Relaxed structures: Pd13Al9

In Pd13Al9, one Al atom in 18 (site 1 of 3) was replaced by Zn, In or Sn. All runs used one cell of 44 atoms, in which the atoms and the lattice relaxed.

Pd13Al9 (P-3m1), relaxed in r2SCAN:
{"group": "P-3m1", "cell": {"a": 8.361, "c": 5.401}, "sites": [["Al", "1b", 0, 0, 0.5], ["Al", "2d", "1/3", "2/3", 0.2438], ["Al", "6i", 0.1912, 0.3824, 0.7631], ["Pd", "1a", 0, 0, 0], ["Pd", "3e", 0, 0.5, 0], ["Pd", "3f", 0, 0.5, 0.5], ["Pd", "6i", 0.1583, 0.3166, 0.2701]]}

Pd13Al9 (P-3m1), relaxed in PBEsol:
{"group": "P-3m1", "cell": {"a": 8.33, "c": 5.373}, "sites": [["Al", "1b", 0, 0, 0.5], ["Al", "2d", "1/3", "2/3", 0.251], ["Al", "6i", 0.192, 0.3841, 0.7625], ["Pd", "1a", 0, 0, 0], ["Pd", "3e", 0, 0.5, 0], ["Pd", "3f", 0, 0.5, 0.5], ["Pd", "6i", 0.1585, 0.317, 0.2682]]}

Pd13Al9 (P-3m1), relaxed in HSE06:
{"group": "P-3m1", "cell": {"a": 8.345, "c": 5.416}, "sites": [["Al", "1b", 0, 0, 0.5], ["Al", "2d", "1/3", "2/3", 0.7499], ["Al", "6i", 0.1923, 0.3847, 0.2366], ["Pd", "1a", 0, 0, 0], ["Pd", "3e", 0, 0.5, 0], ["Pd", "3f", 0, 0.5, 0.5], ["Pd", "6i", 0.1576, 0.3152, 0.729]]}

Zn substituting for Al (site 1 of 3) in Pd13Al9 (P-3m1), 1 in 18, relaxed in r2SCAN:
{"group": "P-3m1", "cell": {"a": 8.36, "c": 10.806}, "sites": [["Al", "1b", 0, 0, 0.5], ["Al", "2d", "1/3", "2/3", 0.3738], ["Al", "2d", "1/3", "2/3", 0.8712], ["Al", "6i", 0.1899, 0.3797, 0.1306], ["Al", "6i", 0.1911, 0.3822, 0.632], ["Pd", "2c", 0, 0, 0.2522], ["Pd", "3e", 0, 0.5, 0], ["Pd", "3f", 0, 0.5, 0.5], ["Pd", "6i", 0.0023, 0.5011, 0.25], ["Pd", "6i", 0.1584, 0.3168, 0.3856], ["Pd", "6i", 0.1592, 0.3183, 0.8833], ["Zn", "1a", 0, 0, 0]]}

Zn substituting for Al (site 1 of 3) in Pd13Al9 (P-3m1), 1 in 18, relaxed in PBEsol:
{"group": "P-3m1", "cell": {"a": 8.327, "c": 10.753}, "sites": [["Al", "1b", 0, 0, 0.5], ["Al", "2d", "1/3", "2/3", 0.3765], ["Al", "2d", "1/3", "2/3", 0.8752], ["Al", "6i", 0.1902, 0.3804, 0.1302], ["Al", "6i", 0.192, 0.3839, 0.6317], ["Pd", "2c", 0, 0, 0.252], ["Pd", "3e", 0, 0.5, 0], ["Pd", "3f", 0, 0.5, 0.5], ["Pd", "6i", 0.0025, 0.5012, 0.25], ["Pd", "6i", 0.1586, 0.3171, 0.3848], ["Pd", "6i", 0.1594, 0.3187, 0.8823], ["Zn", "1a", 0, 0, 0]]}

Zn substituting for Al (site 1 of 3) in Pd13Al9 (P-3m1), 1 in 18, relaxed in HSE06:
{"group": "P-3m1", "cell": {"a": 8.345, "c": 10.839}, "sites": [["Al", "1b", 0, 0, 0.5], ["Al", "2d", "1/3", "2/3", 0.3771], ["Al", "2d", "1/3", "2/3", 0.8742], ["Al", "6i", 0.1902, 0.3804, 0.1303], ["Al", "6i", 0.1924, 0.3848, 0.6322], ["Pd", "2c", 0, 0, 0.2524], ["Pd", "3e", 0, 0.5, 0], ["Pd", "3f", 0, 0.5, 0.5], ["Pd", "6i", 0.0042, 0.5021, 0.2502], ["Pd", "6i", 0.1575, 0.3151, 0.3864], ["Pd", "6i", 0.1594, 0.3187, 0.8822], ["Zn", "1a", 0, 0, 0]]}

In substituting for Al (site 1 of 3) in Pd13Al9 (P-3m1), 1 in 18, relaxed in r2SCAN:
{"group": "P-3m1", "cell": {"a": 8.384, "c": 10.854}, "sites": [["Al", "1b", 0, 0, 0.5], ["Al", "2d", "1/3", "2/3", 0.3733], ["Al", "2d", "1/3", "2/3", 0.8726], ["Al", "6i", 0.1908, 0.3816, 0.6304], ["Al", "6i", 0.1934, 0.3869, 0.1303], ["In", "1a", 0, 0, 0], ["Pd", "2c", 0, 0, 0.257], ["Pd", "3e", 0, 0.5, 0], ["Pd", "3f", 0, 0.5, 0.5], ["Pd", "6i", 0.0046, 0.5023, 0.2513], ["Pd", "6i", 0.1591, 0.3182, 0.3865], ["Pd", "6i", 0.1619, 0.3238, 0.8757]]}

In substituting for Al (site 1 of 3) in Pd13Al9 (P-3m1), 1 in 18, relaxed in PBEsol:
{"group": "P-3m1", "cell": {"a": 8.352, "c": 10.791}, "sites": [["Al", "1b", 0, 0, 0.5], ["Al", "2d", "1/3", "2/3", 0.3765], ["Al", "2d", "1/3", "2/3", 0.8752], ["Al", "6i", 0.1919, 0.3839, 0.6301], ["Al", "6i", 0.1937, 0.3874, 0.13], ["In", "1a", 0, 0, 0], ["Pd", "2c", 0, 0, 0.2566], ["Pd", "3e", 0, 0.5, 0], ["Pd", "3f", 0, 0.5, 0.5], ["Pd", "6i", 0.0043, 0.5022, 0.2512], ["Pd", "6i", 0.1592, 0.3184, 0.3854], ["Pd", "6i", 0.162, 0.324, 0.8755]]}

In substituting for Al (site 1 of 3) in Pd13Al9 (P-3m1), 1 in 18, relaxed in HSE06:
{"group": "P-3m1", "cell": {"a": 8.368, "c": 10.883}, "sites": [["Al", "1b", 0, 0, 0.5], ["Al", "2d", "1/3", "2/3", 0.3771], ["Al", "2d", "1/3", "2/3", 0.8743], ["Al", "6i", 0.1921, 0.3842, 0.6309], ["Al", "6i", 0.1939, 0.3877, 0.1305], ["In", "1a", 0, 0, 0], ["Pd", "2c", 0, 0, 0.2565], ["Pd", "3e", 0, 0.5, 0], ["Pd", "3f", 0, 0.5, 0.5], ["Pd", "6i", 0.0061, 0.5031, 0.2515], ["Pd", "6i", 0.1582, 0.3164, 0.3874], ["Pd", "6i", 0.1618, 0.3237, 0.8755]]}

Sn substituting for Al (site 1 of 3) in Pd13Al9 (P-3m1), 1 in 18, relaxed in r2SCAN:
{"group": "P-3m1", "cell": {"a": 8.388, "c": 10.842}, "sites": [["Al", "1b", 0, 0, 0.5], ["Al", "2d", "1/3", "2/3", 0.3724], ["Al", "2d", "1/3", "2/3", 0.8709], ["Al", "6i", 0.1905, 0.381, 0.63], ["Al", "6i", 0.1959, 0.3918, 0.1308], ["Pd", "2c", 0, 0, 0.2567], ["Pd", "3e", 0, 0.5, 0], ["Pd", "3f", 0, 0.5, 0.5], ["Pd", "6i", 0.0023, 0.5011, 0.2514], ["Pd", "6i", 0.1593, 0.3187, 0.3856], ["Pd", "6i", 0.1613, 0.3226, 0.8765], ["Sn", "1a", 0, 0, 0]]}

Sn substituting for Al (site 1 of 3) in Pd13Al9 (P-3m1), 1 in 18, relaxed in PBEsol:
{"group": "P-3m1", "cell": {"a": 8.357, "c": 10.783}, "sites": [["Al", "1b", 0, 0, 0.5], ["Al", "2d", "1/3", "2/3", 0.3758], ["Al", "2d", "1/3", "2/3", 0.8733], ["Al", "6i", 0.1916, 0.3832, 0.6297], ["Al", "6i", 0.196, 0.3921, 0.1307], ["Pd", "2c", 0, 0, 0.2561], ["Pd", "3e", 0, 0.5, 0], ["Pd", "3f", 0, 0.5, 0.5], ["Pd", "6i", 0.0021, 0.5011, 0.2512], ["Pd", "6i", 0.1594, 0.3188, 0.3846], ["Pd", "6i", 0.1615, 0.3229, 0.8763], ["Sn", "1a", 0, 0, 0]]}

Sn substituting for Al (site 1 of 3) in Pd13Al9 (P-3m1), 1 in 18, relaxed in HSE06:
{"group": "P-3m1", "cell": {"a": 8.373, "c": 10.868}, "sites": [["Al", "1b", 0, 0, 0.5], ["Al", "2d", "1/3", "2/3", 0.3757], ["Al", "2d", "1/3", "2/3", 0.8718], ["Al", "6i", 0.1916, 0.3833, 0.6304], ["Al", "6i", 0.1962, 0.3924, 0.1311], ["Pd", "2c", 0, 0, 0.2558], ["Pd", "3e", 0, 0.5, 0], ["Pd", "3f", 0, 0.5, 0.5], ["Pd", "6i", 0.0033, 0.5017, 0.2513], ["Pd", "6i", 0.1585, 0.317, 0.3862], ["Pd", "6i", 0.1611, 0.3221, 0.8768], ["Sn", "1a", 0, 0, 0]]}
